Relaxed surfaces of CuMn2 (Fddd)

Miller indices refer to the conventional cell with roughly a = 7.8 Å, b = 4.6 Å, c = 8.9 Å. A slab's termination, or an adsorbate's site, needn't be the most stable one. Unless it was free, the lattice is the bulk crystal's, which may come from another functional.

A (001) slab (8 Cu and 16 Mn atoms), relaxed in r2SCAN with the first 12 atoms held:
24
Lattice="4.4975 0 0 -2.1106 4.0054 0 0 0 30.064" pbc="T T F"
Cu 2.249 0 11.626
Mn 0.067 1.325 11.724
Mn 2.32 2.681 11.724
Mn 3.375 0.678 13.854
Mn -0.989 3.327 13.854
Cu 1.193 2.003 13.952
Cu -1.055 2.003 16.112
Mn 1.127 0.678 16.21
Mn 1.26 3.327 16.21
Mn 2.315 1.325 18.34
Mn 0.071 2.681 18.34
Cu 0 0 18.438
Mn 1.129 0.658 7.19
Cu 3.434 1.999 7.234
Mn 1.241 3.341 7.188
Cu 4.486 0.003 9.449
Mn 2.288 1.321 9.374
Mn 0.077 2.69 9.374
Cu 0.15 4.003 20.615
Mn 0.062 1.315 20.69
Mn 2.347 2.684 20.69
Cu 1.201 2.007 22.83
Mn 3.395 0.664 22.876
Mn -0.991 3.347 22.874

A (001) slab (8 Cu and 16 Mn atoms), relaxed in r2SCAN with the first 12 atoms held:
24
Lattice="4.4975 0 0 -2.1106 4.0054 0 0 0 30.0938" pbc="T T F"
Mn 2.315 1.325 11.626
Mn 0.071 2.681 11.626
Cu 0 0 11.724
Cu 2.249 0 13.884
Mn 0.067 1.325 13.982
Mn 2.32 2.681 13.982
Mn 3.375 0.678 16.112
Mn -0.989 3.327 16.112
Cu 1.193 2.003 16.21
Cu -1.055 2.003 18.37
Mn 1.127 0.678 18.468
Mn 1.26 3.327 18.468
Mn -0.3 0.722 7.123
Mn -0.207 3.34 7.211
Cu 1.982 2.029 7.362
Cu 3.355 2.167 9.408
Mn 1.024 0.823 9.467
Mn 1.152 3.486 9.463
Mn 2.207 1.484 20.63
Mn -0.031 2.826 20.627
Cu 4.41 0.164 20.685
Cu 3.038 0.027 22.732
Mn 0.848 1.337 22.883
Mn -1.356 2.725 22.97

A (011) slab (24 Cu and 48 Mn atoms), relaxed in r2SCAN with the first 24 atoms held:
72
Lattice="7.7272 0 0 -0.035 10.1113 0 0 0 24.6783" pbc="T T F"
Mn 2.605 0.705 11.281
Mn 5.227 0.707 11.277
Cu 0.052 0.792 11.324
Cu 1.976 3.247 11.286
Mn 4.528 3.333 11.332
Mn 7.15 3.334 11.329
Cu 0.035 5.848 11.324
Mn 2.588 5.761 11.281
Mn 5.21 5.762 11.277
Cu 1.958 8.302 11.286
Mn 4.511 8.388 11.332
Mn 7.133 8.39 11.329
Mn 1.363 4.687 13.346
Mn 6.469 4.686 13.349
Mn 1.346 9.743 13.346
Mn 6.451 9.741 13.349
Cu 5.857 2.172 13.354
Mn 0.682 2.258 13.401
Mn 3.304 2.259 13.398
Cu 3.916 4.773 13.393
Cu 5.839 7.227 13.354
Mn 0.665 7.313 13.401
Mn 3.286 7.315 13.398
Cu 3.899 9.829 13.393
Mn 2.771 2.775 6.984
Mn 2.753 7.831 6.984
Mn 7.05 0.32 7.064
Mn 4.397 0.41 7.136
Mn 5.433 2.881 7.117
Mn 7.032 5.375 7.064
Mn 4.379 5.466 7.136
Mn 5.416 7.936 7.117
Cu 1.866 0.232 7.19
Cu 0.252 2.858 7.232
Cu 1.848 5.287 7.19
Cu 0.235 7.914 7.232
Mn 6.528 1.742 9.168
Mn 1.433 1.757 9.196
Cu 3.987 1.838 9.241
Mn 3.215 4.344 9.235
Cu 5.763 4.318 9.23
Mn 1.415 6.813 9.196
Mn 6.511 6.798 9.168
Cu 3.97 6.893 9.241
Mn 3.197 9.4 9.235
Cu 5.745 9.374 9.23
Mn 0.576 4.379 9.255
Mn 0.558 9.435 9.255
Cu 1.922 1.127 15.437
Mn 5.316 3.64 15.424
Cu 0.129 3.702 15.448
Mn 2.677 3.676 15.443
Cu 1.904 6.182 15.437
Mn 2.659 8.732 15.443
Mn 5.298 8.696 15.424
Cu 0.112 8.758 15.448
Mn 4.477 1.207 15.482
Mn 7.108 1.222 15.511
Mn 4.459 6.262 15.482
Mn 7.09 6.277 15.511
Cu 5.657 0.106 17.446
Cu 5.639 5.161 17.446
Mn 1.512 2.554 17.542
Cu 4.043 2.733 17.488
Mn 1.495 7.61 17.542
Cu 4.026 7.788 17.488
Mn 0.476 0.083 17.562
Mn 6.587 2.644 17.615
Mn 0.458 5.139 17.562
Mn 6.569 7.7 17.615
Mn 3.139 0.189 17.694
Mn 3.121 5.245 17.694

A (311) slab (20 Cu and 40 Mn atoms), relaxed in r2SCAN with the first 24 atoms held:
60
Lattice="8.0155 0 0 3.9302 9.2493 0 0 0 23.6134" pbc="T T F"
Cu 0.233 0.497 9.889
Mn 2.914 0.597 9.892
Mn 5.567 0.587 9.933
Cu 6.205 5.122 9.889
Mn 3.524 5.212 9.933
Mn 8.887 5.222 9.892
Mn 3.601 2.381 11.541
Mn 8.964 2.391 11.5
Cu 6.283 2.481 11.544
Mn 6.922 7.016 11.5
Mn 9.574 7.005 11.541
Cu 4.24 7.105 11.544
Mn 1.636 0.041 12.113
Mn 6.999 0.051 12.072
Cu 2.275 4.576 12.069
Mn 4.957 4.676 12.072
Mn 7.609 4.666 12.113
Cu 8.248 9.201 12.069
Mn 5.034 1.845 13.68
Mn 7.687 1.835 13.721
Cu 2.353 1.934 13.724
Mn 2.992 6.469 13.68
Mn 5.644 6.459 13.721
Cu 8.326 6.559 13.724
Mn 3.513 3.137 7.031
Mn 8.769 3.403 7.027
Mn 9.485 7.762 7.031
Mn 6.726 8.028 7.027
Cu 6.154 3.575 7.226
Cu 4.112 8.2 7.226
Mn 6.797 1.08 7.614
Mn 4.754 5.705 7.614
Cu 4.206 0.755 7.7
Mn 1.525 1.069 7.742
Cu 10.179 5.379 7.7
Mn 7.498 5.694 7.742
Mn 4.856 2.891 9.268
Mn 7.536 2.894 9.326
Cu 2.207 3.05 9.309
Mn 5.494 7.519 9.326
Mn 10.829 7.516 9.268
Cu 8.18 7.674 9.309
Cu 6.351 4.007 14.304
Mn 3.702 4.166 14.345
Mn 9.037 4.162 14.287
Cu 4.308 8.632 14.304
Mn 6.995 8.787 14.287
Mn 9.675 8.79 14.345
Mn 1.06 1.363 15.871
Cu 6.395 1.677 15.914
Mn 7.033 5.987 15.871
Cu 4.352 6.302 15.914
Mn 3.804 1.352 15.999
Mn 9.777 5.976 15.999
Cu 2.404 3.481 16.387
Cu 8.377 8.106 16.387
Mn 7.805 3.653 16.586
Mn 5.046 3.919 16.582
Mn 5.762 8.278 16.586
Mn 11.018 8.544 16.582

A (111) slab (12 Cu and 24 Mn atoms), relaxed in r2SCAN with the first 12 atoms held:
36
Lattice="4.5274 0 0 2.0966 9.8148 0 0 0 24.2489" pbc="T T F"
Cu 1.215 3.332 10.777
Cu 4.527 8.24 10.777
Mn 1.29 0.763 11.074
Mn 4.602 5.671 11.074
Mn 3.554 2.711 11.938
Mn 2.338 7.618 11.938
Mn 3.572 0.215 12.311
Mn 2.356 5.122 12.311
Mn 1.308 2.162 13.175
Mn 4.62 7.07 13.175
Cu 4.695 4.501 13.472
Cu 3.479 9.408 13.472
Cu 0.159 0.022 7.258
Cu 3.471 4.929 7.258
Mn 3.342 2.232 7.35
Mn 2.126 7.14 7.35
Mn 1.204 4.327 8.219
Mn 4.516 9.235 8.219
Mn 1.132 1.841 8.692
Mn 4.444 6.748 8.692
Mn 3.443 3.711 9.505
Mn 2.228 8.618 9.505
Cu 3.483 1.153 9.844
Cu 2.268 6.06 9.844
Cu 3.642 1.773 14.405
Cu 2.426 6.68 14.405
Mn 2.467 4.122 14.743
Mn 5.779 9.03 14.743
Mn 1.466 1.085 15.557
Mn 4.778 5.992 15.557
Mn 4.706 3.505 16.029
Mn 3.491 8.413 16.029
Mn 3.784 0.693 16.899
Mn 2.568 5.601 16.899
Cu 2.439 2.904 16.991
Cu 5.751 7.811 16.991
